Relaxed crystal structures

Sr2Pt4P3 (I-4m2), relaxed in r2SCAN:
{"group": "I-4m2", "cell": {"a": 4.202, "c": 19.22}, "sites": [["Sr", "4e", 0, 0, 0.129], ["Pt", "4e", 0, 0, 0.3056], ["Pt", "4f", 0, 0.5, 0.4998], ["P", "2c", 0, 0.5, 0.25], ["P", "4e", 0, 0, 0.4275]]}

Sr3PtP4 (Immm), relaxed in r2SCAN:
{"group": "Immm", "cell": {"a": 4.704, "b": 5.466, "c": 15.168}, "sites": [["Sr", "2a", 0, 0, 0], ["Sr", "4j", 0.5, 0, 0.3105], ["Pt", "2c", 0.5, 0.5, 0], ["P", "8l", 0, 0.2945, 0.3819]]}

Sr3PtP4 (Immm), relaxed in PBEsol:
{"group": "Immm", "cell": {"a": 4.639, "b": 5.417, "c": 15.007}, "sites": [["Sr", "2a", 0, 0, 0], ["Sr", "4j", 0.5, 0, 0.3105], ["Pt", "2c", 0.5, 0.5, 0], ["P", "8l", 0, 0.2933, 0.3816]]}

Sr2MgPt7P3 (I-4m2), relaxed in r2SCAN:
{"group": "I-4m2", "cell": {"a": 4.099, "c": 27.047}, "sites": [["Sr", "4e", 0, 0, 0.1649], ["Mg", "2a", 0, 0, 0], ["Pt", "2b", 0, 0, 0.5], ["Pt", "4e", 0, 0, 0.2931], ["Pt", "4f", 0, 0.5, 0.0714], ["Pt", "4f", 0, 0.5, 0.5726], ["P", "2c", 0, 0.5, 0.25], ["P", "4e", 0, 0, 0.3801]]}

SrNi4P3 (P4/mmm), relaxed in r2SCAN:
{"group": "P4/mmm", "cell": {"a": 3.733, "c": 8.588}, "sites": [["Sr", "1a", 0, 0, 0], ["Ni", "4i", 0, 0.5, 0.3487], ["P", "1b", 0, 0, 0.5], ["P", "2h", 0.5, 0.5, 0.2097]]}

SrPd4P3 (P4/mmm), relaxed in r2SCAN:
{"group": "P4/mmm", "cell": {"a": 4.162, "c": 7.728}, "sites": [["Sr", "1a", 0, 0, 0], ["Pd", "4i", 0, 0.5, 0.3202], ["P", "1b", 0, 0, 0.5], ["P", "2h", 0.5, 0.5, 0.1452]]}

SrLaPt2P2 (P63/mmc), relaxed in r2SCAN:
{"group": "P6_3/mmc", "cell": {"a": 4.172, "c": 17.205}, "sites": [["Sr", "2b", 0, 0, 0.25], ["La", "2a", 0, 0, 0], ["Pt", "4f", "1/3", "2/3", 0.1224], ["P", "4f", "1/3", "2/3", 0.6192]]}

SrLaPt2P2 (P-6m2), relaxed in r2SCAN:
{"group": "P-6m2", "cell": {"a": 4.166, "c": 8.638}, "sites": [["La", "1a", 0, 0, 0], ["Sr", "1b", 0, 0, 0.5], ["Pt", "2h", "1/3", "2/3", 0.2446], ["P", "2i", "2/3", "1/3", 0.2402]]}
